Relaxed structures from a DFT study of an O vacancy near the interface of amorphous Al2O3 on amorphous InGaZnO4

They can include metastable forms and reference structures, such as a clean host or a free molecule. Learned potentials proposed many of the starting structures, and made any amorphous part.

A reaction's end (Al52Ga20HIn20O157Zn20, charge +1), relaxed in r2SCAN:
270
Lattice="11 0 0 0 11 0 0 0 25.6374" pbc="T T T"
O 7.575 9.489 0.228
O 0.282 9.926 0.246
Ga 8.303 3.754 0.317
In 2.577 3.95 0.508
Zn 6.953 0.262 0.681
Zn 3.558 0.545 0.687
O 5.709 7.192 0.66
In 9.415 9.093 1.047
Ga 5.699 5.306 1.071
O 8.98 5.323 1.104
In 3.583 7.516 1.078
O 1.397 7.728 1.143
O 5.854 3.236 1.175
In 10.959 6.146 1.174
O 3.846 5.387 1.334
O 9.09 2.655 1.608
Zn 10.992 2.899 1.645
O 3.347 9.83 1.619
O 3.099 2.201 1.661
O 0.424 0.977 1.751
Zn 1.47 9.652 1.84
O 0.944 4.469 2.185
O 5.835 0.289 2.362
O 9.646 7.545 2.529
O 8.799 10.608 2.457
Ga 5.79 2.122 2.568
O 6.402 5.554 2.861
Zn 8.46 5.809 2.957
Ga 10.371 0.307 3.084
O 4.308 7.701 3.081
Ga 2.842 2.018 3.453
Zn 8.86 2.875 3.503
O 0.399 9.729 3.493
In 4.27 9.883 3.509
O 1.049 6.699 3.706
O 7.155 2.114 3.822
O 4.595 2.69 3.895
Zn 4.979 4.701 3.949
Ga 1.335 4.861 3.983
Ga 10.74 7.976 3.958
In 7.38 10.923 4.11
O 2.92 0.376 4.236
Zn 2.877 7.102 4.234
O 9.394 4.539 4.257
In 6.054 7.323 4.257
O 1.625 3.002 4.368
O 10.108 1.462 4.493
O 6.032 9.386 4.471
O 3.207 5.178 4.586
O 7.946 6.876 4.976
Zn 1.582 10.162 5.033
O 2.939 8.814 5.099
Ga 5.747 2.436 5.474
O 6.18 4.251 5.516
O 8.765 10.061 5.466
Zn 0.132 2.949 5.663
O 10.664 8.123 5.758
O 6.607 0.904 5.923
O 0.867 4.909 5.927
In 8.313 4.976 5.954
O 5.059 6.813 6.078
In 2.808 4.066 6.415
In 9.785 0.529 6.476
O 4.17 2.36 6.588
In 8.677 8.225 6.555
Zn 0.29 6.544 6.732
O 0.851 10.741 6.746
In 3.875 8.27 6.886
Zn 2.747 0.925 6.988
O 9.75 2.613 7.043
O 1.527 2.527 7.174
O 4.152 10.381 7.221
Zn 5.691 5.37 7.27
O 9.403 6.293 7.382
O 1.751 7.685 7.605
In 6.389 10.796 7.616
O 7.045 8.787 7.743
O 7.447 4.38 7.77
Ga 0.841 9.301 7.928
O 8.454 0.394 8.131
O 4.062 4.496 8.104
In 8.08 2.52 8.524
Ga 4.425 2.615 8.535
O 10.136 9.038 8.61
O 6.084 1.805 8.652
In 0.229 3.022 8.771
Zn 8.517 5.494 9.005
O 4.172 8.309 9.005
O 3.31 1.11 9.06
Ga 3.886 10.22 9.1
O 5.967 6.118 9.158
O 1.985 9.736 9.412
O 10.955 1.1 9.54
Zn 2.275 7.555 9.555
In 6.29 8.143 9.588
O 9.434 3.791 9.66
O 5.699 10.327 9.733
O 1.684 3.872 9.987
Ga 4.683 5.146 10.037
In 9.359 10.915 9.983
Zn 1.659 0.528 10.106
Ga 9.995 7.879 10.098
O 8.323 7.051 10.205
O 0.504 6.895 10.338
O 4.531 3.307 10.358
Zn 6.105 1.128 10.58
O 8.042 1.473 10.579
O 3.272 6.317 10.669
Ga 2.883 3.007 11.186
O 9.745 9.344 11.261
In 1.121 5.263 11.543
O 2.174 1.404 11.716
In 9.172 2.816 11.726
O 5.588 5.642 11.861
Zn 7.603 6.224 11.935
Ga 4.458 7.057 11.887
O 5.639 8.488 11.963
O 5.181 1.119 12.25
O 10.983 3.593 12.282
O 8.186 4.51 12.429
O 2.824 4.275 12.504
Zn 4.59 10.312 12.61
O 10.079 1.061 12.731
Ga 0.861 1.456 13.007
O 8.2 7.797 13.129
Ga 9.752 8.952 13.058
Ga 2.152 9.604 13.159
H 3.604 8.324 13.323
O 0.573 8.407 13.335
Zn 4.345 4.666 13.493
O 0.5 5.686 13.537
O 3.553 7.354 13.456
Ga 5.956 1.925 13.684
Ga 6.601 8.465 13.739
O 7.798 2.145 13.774
O 5.887 3.741 14.007
Al 7.74 4.034 14.067
Al 0.045 4.069 14.084
O 6.142 10.2 14.082
O 1.323 10.959 14.051
O 1.033 2.631 14.343
Al 0.662 7.075 14.528
O 9.42 9.923 14.554
In 9.325 1.046 14.789
O 9.423 3.844 14.848
O 7.43 5.59 15.013
O 2.984 9.217 15.021
O 4.134 5.707 15.323
O 5.722 7.642 15.251
O 5.309 1.439 15.397
Al 3.643 7.533 15.392
O 10.199 7.263 15.482
O 1.98 6.772 15.606
Al 1.901 10.457 15.714
Al 6.169 10.923 15.705
O 3.083 3.43 15.834
Al 5.82 5.727 15.857
Al 8.667 6.476 15.984
Al 9.804 8.976 16.007
Al 1.406 2.549 16.087
O 0.658 4.318 16.074
Al 2.436 5.072 16.074
O 7.825 0.285 16.232
O 2.252 1.03 16.338
O 10.532 1.896 16.433
Al 4.599 2.768 16.423
O 8.205 8.215 16.372
O 0.402 9.682 16.407
Al 9.804 3.586 16.666
O 5.748 4.114 16.767
O 5.507 9.743 16.819
Al 6.535 8.234 16.956
O 8.069 2.809 17.224
O 8.91 5.167 17.174
O 3.898 7.683 17.288
O 6.603 6.412 17.394
Al 7.279 4.325 17.626
O 2.692 10.154 17.664
Al 7.896 1.155 17.778
O 2.494 5.253 17.841
O 4.287 1.961 17.947
Al 4.163 9.322 17.873
O 1.523 2.616 18.067
Al 0.938 9.594 18.12
Al 2.621 1.081 18.162
Al 2.713 6.892 18.378
O 10.297 3.53 18.495
O 6.477 0.545 18.647
Al 1.143 4.336 18.649
O 1.353 7.957 18.576
O 10.183 9.113 18.645
Al 10.881 1.817 18.679
O 6.76 8.524 18.73
O 0.874 0.236 18.844
O 9.322 0.835 18.765
O 0.101 5.765 18.907
Al 9.446 5.056 19.241
Al 7.198 6.8 19.159
O 7.47 4.741 19.334
Al 10.673 7.453 19.316
O 8.93 6.837 19.365
Al 5.113 1.525 19.483
O 4.542 9.348 19.641
Al 9.464 10.335 19.695
Al 6.377 9.984 19.807
O 3.329 0.889 19.892
O 3.461 6.752 19.966
O 1.88 4.268 20.349
O 5.948 6.396 20.359
O 0.446 1.944 20.466
O 5.989 2.808 20.465
O 7.977 10.219 20.541
Al 0.972 0.223 20.741
Al 6.154 4.629 20.796
Al 4.849 7.772 20.763
O 5.556 0.36 20.887
O 2.052 9.77 20.858
O 9.779 4.705 20.963
O 0.103 7.482 21.037
Al 3.749 10.476 20.966
Al 2.954 5.488 21.083
O 10.434 10.414 21.117
Al 1.309 3.023 21.49
O 6.204 8.788 21.467
O 4.383 4.583 21.645
Al 6.598 1.663 21.83
Al 0.065 5.787 21.84
Al 1.659 8.188 21.793
O 3.616 8.273 22.018
O 1.837 6.3 22.18
Al 7.588 9.627 22.159
O 8.265 2.348 22.261
O 7.189 4.865 22.307
Al 8.868 4.2 22.404
O 2.703 2.47 22.504
O 1.007 0.492 22.554
O 0.464 4.003 22.656
O 3.867 10.945 22.775
Al 4.149 3.383 22.928
Al 10.609 10.262 22.896
O 6.981 0.113 23.024
O 9.061 9.09 23.008
O 5.613 2.408 23.138
O 9.787 5.942 23.11
Al 2.477 0.875 23.324
O 0.77 8.878 23.291
O 5.027 6.452 23.604
Al 4.147 7.922 23.643
Al 6.582 5.771 23.713
Al 9.282 7.471 23.772
Al 5.347 10.84 23.758
Al 8.71 1.733 23.881
O 10.003 0.544 24.207
O 9.323 3.547 24.213
O 7.582 7.175 24.2
Al 0.107 3.953 24.345
O 5.362 9.133 24.262
O 4.063 3.487 24.697
O 2.833 8.061 24.777
O 2.156 0.548 24.983
Al 5.718 2.655 25.026
Al 1.049 8.405 25.022
O 6.701 4.617 25.099
O 5.202 0.822 25.246
O 7.507 1.964 25.189
O 1.006 5.167 25.227
O 10.274 7.671 25.237
Al 6.562 8.231 25.208
O 0.598 2.593 25.355
Al 0.45 0.759 25.514

A reaction's end (Al52Ga20HIn20O157Zn20, charge +1), relaxed in HSE06:
270
Lattice="11 0 0 0 11 0 0 0 25.6374" pbc="T T T"
O 7.578 9.47 0.217
O 0.256 9.906 0.232
Ga 8.305 3.748 0.306
In 2.586 3.944 0.503
O 5.696 7.203 0.642
Zn 6.911 0.231 0.65
Zn 3.536 0.541 0.657
In 9.402 9.066 1.047
Ga 5.688 5.315 1.06
O 8.992 5.313 1.09
In 10.96 6.125 1.145
In 3.575 7.518 1.056
O 1.389 7.707 1.114
O 5.84 3.218 1.169
O 3.838 5.396 1.292
O 3.06 2.193 1.649
O 9.074 2.667 1.618
Zn 10.983 2.878 1.617
O 3.326 9.824 1.603
O 0.387 0.947 1.732
Zn 1.449 9.635 1.823
O 0.928 4.457 2.184
O 5.82 0.276 2.333
O 9.652 7.526 2.514
O 8.801 10.55 2.496
Ga 5.798 2.099 2.558
O 6.378 5.56 2.851
Zn 8.45 5.783 2.938
Ga 10.367 0.279 3.089
O 4.286 7.698 3.064
Ga 2.841 2 3.446
Zn 8.844 2.839 3.52
O 0.403 9.708 3.5
In 4.252 9.872 3.481
O 1.046 6.684 3.711
O 7.143 2.054 3.83
O 4.597 2.656 3.881
Ga 10.737 7.955 3.949
Zn 4.983 4.667 3.963
Ga 1.34 4.845 3.977
In 7.37 10.893 4.127
O 2.905 0.348 4.205
Zn 2.871 7.087 4.231
In 6.023 7.318 4.248
O 9.32 4.521 4.269
O 1.632 2.985 4.372
O 6.01 9.376 4.425
O 10.107 1.427 4.506
O 3.203 5.159 4.581
O 7.895 6.875 4.987
O 2.94 8.793 5.113
Zn 1.581 10.142 5.052
Ga 5.737 2.401 5.476
O 6.17 4.213 5.514
O 8.718 10.051 5.522
Zn 0.134 2.926 5.678
O 10.606 8.091 5.744
O 0.857 4.889 5.915
O 6.6 0.879 5.956
In 8.255 4.982 5.953
O 5.069 6.815 6.087
In 2.793 4.04 6.403
In 9.765 0.505 6.497
O 4.167 2.334 6.581
In 8.628 8.194 6.552
Zn 0.251 6.525 6.72
O 0.823 10.706 6.769
In 3.881 8.267 6.883
Zn 2.771 0.927 7.011
O 9.752 2.571 7.072
O 1.514 2.518 7.207
O 4.153 10.372 7.227
Zn 5.656 5.363 7.314
O 9.359 6.284 7.38
O 1.72 7.667 7.627
In 6.408 10.789 7.661
O 7.432 4.358 7.767
O 7.07 8.786 7.824
O 4.031 4.481 8.045
Ga 0.845 9.285 7.979
O 8.467 0.397 8.182
Ga 4.447 2.652 8.529
In 8.058 2.508 8.557
O 6.083 1.808 8.71
O 10.172 9.057 8.726
In 0.175 3.024 8.772
Zn 8.464 5.501 9.026
O 4.18 8.286 8.974
O 3.336 1.13 9.069
Ga 3.891 10.194 9.091
O 6.01 6.089 9.227
O 2.015 9.762 9.418
Zn 2.303 7.455 9.534
O 10.921 1.16 9.674
O 9.385 3.76 9.687
In 6.272 8.131 9.661
O 5.675 10.322 9.734
Zn 1.66 0.582 9.997
O 1.583 3.913 10.012
In 9.37 10.888 10.028
Ga 4.768 5.197 10.218
Ga 10.015 7.884 10.202
O 4.494 3.367 10.344
O 8.368 7.029 10.271
O 0.53 6.901 10.436
Zn 6.092 1.032 10.66
O 8.03 1.412 10.657
O 3.329 6.345 10.709
Ga 2.841 3.102 11.128
O 9.773 9.354 11.358
In 1.058 5.255 11.628
O 2.206 1.437 11.685
In 9.147 2.783 11.767
O 5.805 8.317 11.881
O 5.504 5.639 12.002
Zn 7.632 6.286 12.043
Ga 4.401 7.135 12.031
H 3.126 9.698 12.02
O 5.095 1.265 12.313
O 10.981 3.497 12.343
O 2.771 4.255 12.533
O 8.197 4.52 12.452
Zn 3.542 0.283 12.681
O 10.108 0.96 12.81
Ga 0.851 1.411 12.995
O 8.227 7.851 13.222
Ga 9.737 8.999 13.171
Zn 4.382 4.63 13.448
O 3.308 7.475 13.4
Ga 2.266 9.073 13.372
O 0.541 8.343 13.476
O 0.38 5.64 13.594
Ga 6.021 1.88 13.748
O 7.845 2.134 13.739
Ga 6.58 8.607 13.653
O 1.838 10.938 13.853
O 5.922 3.711 14.075
Al 0.047 3.993 14.149
Al 7.76 4.028 14.085
O 6.395 10.325 14.117
O 1.003 2.512 14.39
Al 0.597 6.98 14.647
O 9.548 9.948 14.702
In 9.326 1.048 14.85
O 9.42 3.749 14.898
O 7.485 5.586 15.024
O 3.128 9.231 15.089
O 5.726 7.657 15.179
O 4.164 5.708 15.254
Al 3.704 7.52 15.291
O 5.343 1.43 15.445
O 2.016 6.766 15.608
O 10.221 7.256 15.675
Al 2.053 10.485 15.694
Al 6.253 10.931 15.736
O 3.115 3.432 15.82
Al 5.85 5.722 15.796
O 0.7 4.31 16.023
Al 1.437 2.56 16.119
Al 2.486 5.075 16.056
Al 8.63 6.523 16.068
Al 9.873 8.994 16.191
O 7.875 0.349 16.295
O 2.301 1.053 16.337
O 0.554 9.707 16.341
Al 4.632 2.784 16.427
O 8.207 8.265 16.397
O 10.557 1.896 16.523
Al 9.783 3.567 16.71
O 5.752 4.146 16.772
O 5.545 9.751 16.807
Al 6.529 8.234 16.916
O 8.928 5.163 17.199
O 8.068 2.841 17.292
O 6.665 6.413 17.338
O 3.95 7.669 17.272
Al 7.274 4.369 17.629
O 2.779 10.191 17.666
Al 7.908 1.19 17.835
O 2.509 5.254 17.825
Al 4.218 9.303 17.86
O 4.316 1.998 17.96
O 1.563 2.63 18.062
Al 1.039 9.622 18.055
Al 2.67 1.103 18.164
Al 2.741 6.898 18.343
O 10.186 9.13 18.443
O 10.34 3.548 18.503
O 1.385 7.984 18.547
Al 10.907 1.815 18.629
Al 1.16 4.343 18.646
O 6.485 0.551 18.659
O 6.713 8.502 18.712
O 0.904 0.231 18.813
O 9.345 0.846 18.784
O 0.124 5.783 18.874
Al 9.462 5.088 19.204
Al 7.205 6.806 19.151
Al 10.705 7.468 19.247
O 7.465 4.793 19.333
O 8.95 6.878 19.309
Al 5.133 1.539 19.488
O 4.548 9.362 19.639
Al 9.492 10.308 19.624
Al 6.381 9.978 19.797
O 3.356 0.909 19.889
O 3.465 6.754 19.946
O 1.878 4.276 20.345
O 0.471 1.932 20.43
O 5.953 6.411 20.36
O 6.005 2.829 20.463
O 8.009 10.162 20.483
Al 0.983 0.215 20.705
Al 4.851 7.785 20.746
Al 6.159 4.649 20.803
O 2.079 9.779 20.842
O 5.579 0.375 20.886
O 9.772 4.741 20.928
Al 3.764 10.494 20.947
O 0.118 7.506 20.973
O 10.465 10.356 21.046
Al 2.954 5.498 21.069
Al 1.298 3.022 21.471
O 6.201 8.812 21.45
O 4.375 4.588 21.647
Al 6.609 1.686 21.824
Al 0.054 5.811 21.793
Al 1.666 8.194 21.764
O 3.614 8.252 22.005
O 1.817 6.303 22.149
Al 7.6 9.637 22.122
O 8.273 2.364 22.248
O 7.196 4.871 22.309
Al 8.889 4.223 22.39
O 0.99 0.482 22.515
O 2.683 2.473 22.503
O 0.419 3.986 22.626
Al 10.609 10.248 22.849
O 3.863 10.953 22.75
Al 4.141 3.375 22.92
O 7 0.121 22.997
O 9.064 9.088 22.971
O 5.607 2.404 23.128
O 9.786 5.962 23.068
Al 2.456 0.863 23.297
O 0.765 8.869 23.264
O 5.041 6.468 23.607
Al 4.149 7.929 23.632
Al 6.586 5.77 23.716
Al 5.354 10.852 23.716
Al 9.282 7.477 23.752
Al 8.707 1.738 23.863
O 9.994 0.534 24.165
O 9.316 3.557 24.205
O 7.588 7.176 24.188
O 5.366 9.147 24.235
Al 0.107 3.921 24.325
O 4.059 3.476 24.686
O 2.83 8.065 24.762
O 2.131 0.526 24.952
Al 5.714 2.648 25.02
Al 1.038 8.4 25.002
O 6.695 4.624 25.11
O 5.195 0.814 25.216
O 7.505 1.965 25.171
O 1.008 5.117 25.22
O 10.27 7.661 25.217
Al 6.553 8.228 25.181
O 0.566 2.558 25.334
Al 0.425 0.734 25.49

A reaction's end (Al52Ga20HIn20O157Zn20, charge +1), relaxed in HSE06:
270
Lattice="11 0 0 0 11 0 0 0 25.6374" pbc="T T T"
O 7.571 9.478 0.21
O 0.25 9.911 0.216
Ga 8.3 3.759 0.302
In 2.578 3.954 0.5
O 5.689 7.205 0.634
Zn 6.92 0.243 0.653
Zn 3.533 0.555 0.656
In 3.568 7.526 1.047
In 9.399 9.079 1.033
Ga 5.679 5.319 1.057
O 8.986 5.322 1.085
O 1.383 7.719 1.111
O 5.829 3.228 1.164
In 10.957 6.133 1.151
O 3.829 5.405 1.289
O 3.053 2.205 1.643
O 9.071 2.673 1.605
Zn 10.98 2.88 1.608
O 3.327 9.831 1.585
O 0.383 0.95 1.719
Zn 1.449 9.66 1.805
O 0.923 4.455 2.177
O 5.818 0.289 2.331
O 9.649 7.542 2.498
O 8.79 10.575 2.465
Ga 5.794 2.113 2.555
O 6.369 5.564 2.842
Zn 8.442 5.804 2.931
O 4.284 7.708 3.048
Ga 10.355 0.291 3.075
Ga 2.837 2.012 3.439
Zn 8.846 2.852 3.507
O 0.398 9.725 3.476
In 4.25 9.882 3.463
O 1.04 6.686 3.679
O 7.143 2.076 3.817
O 4.591 2.668 3.875
Zn 4.971 4.679 3.949
Ga 10.747 7.971 3.918
Ga 1.329 4.849 3.969
In 7.36 10.91 4.102
O 2.901 0.354 4.177
O 9.328 4.534 4.25
Zn 2.862 7.092 4.199
In 6.013 7.327 4.236
O 1.634 2.993 4.374
O 6.006 9.385 4.411
O 10.108 1.448 4.486
O 3.194 5.17 4.567
O 7.901 6.88 4.936
Zn 1.573 10.167 5.032
O 2.92 8.804 5.073
Ga 5.723 2.415 5.473
O 6.157 4.229 5.508
O 8.741 10.072 5.462
Zn 0.132 2.937 5.678
O 10.624 8.107 5.712
O 6.601 0.896 5.933
O 0.849 4.902 5.9
In 8.263 4.999 5.927
O 5.065 6.826 6.072
In 2.787 4.045 6.385
In 9.761 0.517 6.476
In 8.645 8.213 6.475
O 4.163 2.344 6.579
Zn 0.259 6.544 6.705
O 0.816 10.723 6.749
In 3.856 8.286 6.836
Zn 2.758 0.944 7.028
O 9.77 2.565 7.07
O 1.516 2.533 7.2
O 4.135 10.398 7.207
Zn 5.638 5.326 7.274
O 9.361 6.319 7.347
O 1.708 7.689 7.607
In 6.39 10.832 7.642
O 7.469 4.367 7.732
O 7.066 8.819 7.697
O 4.001 4.488 8.036
Ga 0.838 9.31 7.962
O 8.458 0.403 8.161
In 8.085 2.526 8.531
Ga 4.422 2.677 8.543
O 6.086 1.866 8.686
O 10.164 9.08 8.709
In 0.216 3.013 8.793
O 4.194 8.295 8.902
Zn 8.522 5.492 8.994
O 3.329 1.145 9.082
Ga 3.895 10.205 9.075
O 5.996 6.022 9.174
In 6.291 8.048 9.435
O 2.021 9.754 9.4
Zn 2.288 7.505 9.523
O 10.966 1.137 9.664
O 9.417 3.775 9.664
O 5.685 10.362 9.696
O 1.599 3.921 10.037
In 9.383 10.905 10.004
Zn 1.688 0.547 10.095
Ga 4.745 5.226 10.229
O 8.357 7.032 10.23
Ga 10.003 7.899 10.175
O 4.486 3.397 10.367
O 0.517 6.921 10.415
Zn 6.13 1.117 10.598
O 8.07 1.452 10.624
O 3.327 6.403 10.698
Ga 2.833 3.11 11.178
O 9.776 9.366 11.343
O 5.786 8.371 11.535
In 1.067 5.312 11.642
H 5.633 9.322 11.591
O 2.239 1.441 11.754
In 9.169 2.821 11.759
O 5.533 5.78 11.988
Zn 7.628 6.305 12.025
Ga 4.378 7.227 12.008
Zn 3.71 0.007 12.324
O 5.174 1.22 12.265
O 10.942 3.634 12.329
O 8.146 4.521 12.442
O 2.796 4.336 12.522
O 10.107 1.054 12.823
Ga 0.894 1.355 13.078
Ga 9.868 8.995 13.145
O 8.33 7.803 13.237
Ga 2.377 9.234 13.31
O 3.374 7.536 13.429
Zn 4.383 4.727 13.453
O 0.607 8.355 13.478
Ga 5.979 1.914 13.732
O 0.435 5.687 13.654
O 7.812 2.15 13.792
O 1.519 10.867 13.973
O 5.888 3.74 14.051
Al 0.034 4.039 14.129
Al 7.74 4.035 14.085
O 6.462 10.205 14.233
O 1.034 2.596 14.362
Ga 7.133 8.566 14.377
Al 0.618 7.045 14.688
O 9.466 9.898 14.687
In 9.301 1.034 14.839
O 9.413 3.825 14.895
O 7.452 5.593 15.044
O 3.096 9.264 15.145
O 4.144 5.725 15.277
Al 3.687 7.56 15.299
O 5.726 7.614 15.331
O 5.342 1.436 15.44
O 2.017 6.796 15.67
O 10.201 7.284 15.732
Al 1.957 10.493 15.673
O 3.101 3.439 15.847
Al 5.821 5.718 15.848
Al 6.232 10.945 15.791
Al 1.422 2.562 16.107
O 0.682 4.311 16.092
Al 2.474 5.085 16.075
Al 8.642 6.466 16.07
O 8.061 8.259 16.223
Al 9.846 9.017 16.228
O 7.882 0.322 16.332
O 2.277 1.047 16.343
Al 4.614 2.778 16.432
O 0.497 9.715 16.381
O 10.537 1.895 16.473
Al 9.795 3.569 16.699
O 5.74 4.136 16.79
O 5.535 9.762 16.882
Al 6.419 8.176 17.032
O 8.925 5.152 17.223
O 8.059 2.842 17.288
O 3.971 7.686 17.324
O 6.674 6.372 17.415
Al 7.263 4.361 17.658
O 2.731 10.21 17.727
O 2.522 5.257 17.846
Al 7.905 1.2 17.851
Al 4.168 9.339 17.883
O 4.306 1.98 17.96
O 1.543 2.61 18.079
Al 1.012 9.626 18.076
Al 2.656 1.101 18.165
Al 2.731 6.907 18.357
O 10.112 9.11 18.414
O 10.325 3.531 18.509
Al 1.16 4.338 18.63
O 1.357 7.985 18.555
O 6.481 0.56 18.676
Al 10.897 1.817 18.675
O 0.845 0.217 18.845
O 9.333 0.858 18.805
O 6.759 8.483 18.76
O 0.119 5.768 18.872
Al 9.467 5.061 19.219
Al 7.216 6.773 19.207
O 8.954 6.853 19.327
Al 10.694 7.447 19.252
O 7.468 4.77 19.368
Al 5.117 1.533 19.498
Al 9.479 10.31 19.629
O 4.554 9.362 19.651
Al 6.377 9.981 19.814
O 3.341 0.908 19.898
O 3.455 6.763 19.96
O 1.873 4.274 20.341
O 5.941 6.398 20.386
O 0.459 1.929 20.461
O 5.987 2.822 20.471
O 8.001 10.181 20.502
Al 0.969 0.206 20.722
Al 6.141 4.634 20.822
Al 4.846 7.783 20.761
O 2.071 9.774 20.844
O 5.566 0.37 20.897
O 9.776 4.726 20.942
O 0.113 7.495 20.974
Al 3.754 10.489 20.957
Al 2.946 5.496 21.071
O 10.455 10.334 21.051
Al 1.3 3.029 21.475
O 6.202 8.806 21.462
O 4.362 4.581 21.652
Al 6.599 1.68 21.829
Al 0.055 5.804 21.806
Al 1.66 8.19 21.767
O 3.61 8.267 22.01
Al 7.593 9.639 22.136
O 8.261 2.363 22.248
O 1.817 6.307 22.155
O 7.186 4.867 22.318
Al 8.875 4.22 22.394
O 0.98 0.464 22.529
O 2.675 2.464 22.504
O 0.439 4.003 22.634
O 3.854 10.952 22.759
Al 4.13 3.369 22.924
Al 10.597 10.237 22.857
O 6.991 0.123 23.006
O 9.055 9.087 22.981
O 5.598 2.403 23.131
O 9.777 5.959 23.071
Al 2.446 0.859 23.301
O 0.754 8.857 23.263
O 5.032 6.471 23.597
Al 4.144 7.934 23.634
Al 6.576 5.775 23.718
Al 5.345 10.856 23.725
Al 9.275 7.474 23.756
Al 8.698 1.739 23.863
O 9.981 0.535 24.165
O 9.312 3.559 24.197
O 7.58 7.179 24.188
O 5.358 9.15 24.238
Al 0.101 3.932 24.325
O 4.051 3.481 24.686
O 2.822 8.066 24.756
O 2.125 0.532 24.956
Al 5.707 2.652 25.021
Al 1.031 8.398 24.999
O 6.689 4.629 25.108
O 5.191 0.821 25.221
O 7.498 1.973 25.17
O 1 5.128 25.222
O 10.265 7.662 25.216
Al 6.549 8.234 25.182
O 0.561 2.564 25.324
Al 0.417 0.74 25.482
